Relaxed surfaces of Hf2ReIr (Fm-3m)

Miller indices refer to the conventional cell with roughly a = 6.5 Å. A slab's termination, or an adsorbate's site, needn't be the most stable one. Unless it was free, the lattice is the bulk crystal's, which may come from another functional.

A (110) slab (14 Hf, 7 Ir and 7 Re atoms), relaxed in r2SCAN:
28
Lattice="4.6062 0 0 0 6.5142 0 0 0 28.8186" pbc="T T F"
Hf 2.303 1.636 7.481
Hf 2.303 4.878 7.481
Re 0 0 7.625
Ir 0 3.257 7.669
Ir 2.303 0 9.822
Hf 0 1.624 9.782
Re 2.303 3.257 9.813
Hf 0 4.89 9.782
Re 0 0 12.126
Hf 2.303 1.633 12.101
Ir 0 3.257 12.125
Hf 2.303 4.882 12.101
Ir 2.303 0 14.409
Hf 0 1.627 14.409
Re 2.303 3.257 14.409
Hf 0 4.888 14.409
Re 0 0 16.693
Hf 2.303 1.633 16.717
Ir 0 3.257 16.693
Hf 2.303 4.882 16.717
Ir 2.303 0 18.997
Hf 0 1.624 19.037
Re 2.303 3.257 19.005
Hf 0 4.89 19.037
Ir 0 3.257 21.15
Re 0 0 21.194
Hf 2.303 1.636 21.337
Hf 2.303 4.878 21.337

A (111) slab (16 Hf, 8 Ir and 8 Re atoms), relaxed in r2SCAN:
32
Lattice="4.6062 0 0 0 7.9782 0 0 0 30.0438" pbc="T T F"
Ir 0 2.602 7.898
Hf 2.303 1.284 8.441
Hf 0 5.353 8.483
Re 2.303 4.007 9.407
Re 0 7.939 9.427
Hf 2.303 6.64 10.21
Hf 0 2.654 10.38
Ir 2.303 1.335 11.26
Ir 0 5.311 11.261
Hf 2.303 4.001 12.19
Hf 0 7.962 12.175
Re 2.303 6.646 13.138
Re 0 2.66 13.182
Hf 2.303 1.324 14.08
Hf 0 5.322 14.09
Ir 2.303 3.995 15.026
Ir 0 7.972 15.017
Hf 0 2.665 15.963
Hf 2.303 6.645 15.954
Re 2.303 1.33 16.862
Re 0 5.321 16.906
Hf 2.303 4.005 17.869
Hf 0 7.966 17.854
Ir 0 2.654 18.784
Ir 2.303 6.657 18.783
Hf 2.303 1.335 19.664
Hf 0 5.328 19.834
Re 2.303 4.028 20.617
Re 0 7.961 20.637
Hf 0 2.705 21.603
Hf 2.303 6.615 21.56
Ir 2.303 1.387 22.146

A (331) slab (28 Hf, 14 Ir and 14 Re atoms), relaxed in r2SCAN:
56
Lattice="9.2124 0 0 2.3031 10.039 0 0 0 25.4612" pbc="T T F"
Ir 4.606 2.875 7.827
Hf 2.244 1.571 7.978
Hf 6.968 1.569 7.978
Re 4.611 0.033 8.403
Re 9.212 0.013 8.384
Hf 4.631 8.438 8.623
Hf 9.191 8.428 8.626
Ir 6.908 6.877 9.145
Ir 2.309 6.878 9.16
Hf 4.608 5.282 9.257
Hf 9.21 5.261 9.295
Re 2.289 3.681 9.759
Re 6.922 3.682 9.76
Hf 9.212 2.15 10.077
Hf 4.606 2.094 10.203
Ir 2.306 0.524 10.51
Ir 6.907 0.521 10.511
Hf 2.304 8.983 10.845
Hf 6.91 8.967 10.866
Re 4.609 7.406 11.232
Re 9.212 7.392 11.226
Hf 2.306 5.814 11.581
Hf 6.907 5.813 11.58
Ir 4.609 4.281 11.958
Ir 9.21 4.265 11.95
Hf 2.297 2.666 12.345
Hf 6.916 2.665 12.344
Re 9.212 1.071 12.693
Re 4.606 1.042 12.768
Hf 4.613 9.487 13.116
Hf 9.206 9.488 13.117
Ir 2.301 7.871 13.503
Ir 6.912 7.887 13.511
Hf 4.603 6.339 13.88
Hf 9.215 6.339 13.881
Re 2.301 4.747 14.229
Re 6.91 4.761 14.235
Hf 4.605 3.17 14.617
Hf 9.212 3.185 14.595
Ir 2.3 1.59 14.951
Ir 6.911 1.593 14.95
Hf 9.212 0.02 15.258
Hf 6.91 10.003 15.384
Re 4.62 8.471 15.702
Re 9.199 8.47 15.701
Hf 2.301 6.871 16.204
Hf 6.912 6.892 16.166
Ir 4.6 5.275 16.301
Ir 9.214 5.275 16.316
Hf 2.278 3.715 16.838
Hf 6.931 3.724 16.835
Re 4.607 2.101 17.078
Re 9.208 2.081 17.058
Hf 2.362 0.542 17.484
Hf 6.851 0.544 17.483
Ir 2.304 9.278 17.634

A (211) slab (16 Hf, 8 Ir and 8 Re atoms), relaxed in r2SCAN:
32
Lattice="4.6062 0 0 0 11.2829 0 0 0 24.3079" pbc="T T F"
Hf 0 2.851 7.628
Hf 0 8.541 7.578
Re 0 11.28 7.691
Ir 0 5.612 7.773
Hf 2.303 4.755 8.755
Re 2.303 7.63 8.825
Hf 2.303 10.411 8.78
Ir 2.303 1.989 8.858
Hf 0 0.909 10.162
Re 0 3.736 10.162
Hf 0 6.605 10.151
Ir 0 9.402 10.181
Ir 2.303 5.621 11.443
Re 2.303 -0.001 11.502
Hf 2.303 2.815 11.473
Hf 2.303 8.479 11.453
Hf 0 4.707 12.835
Re 0 7.523 12.806
Ir 0 1.901 12.865
Hf 0 10.326 12.855
Re 2.303 3.786 14.146
Hf 2.303 6.613 14.146
Ir 2.303 9.403 14.127
Hf 2.303 0.917 14.156
Ir 0 5.533 15.45
Hf 0 8.394 15.528
Re 0 11.175 15.483
Hf 0 2.767 15.553
Ir 2.303 1.91 16.535
Re 2.303 7.524 16.616
Hf 2.303 4.671 16.68
Hf 2.303 10.263 16.73
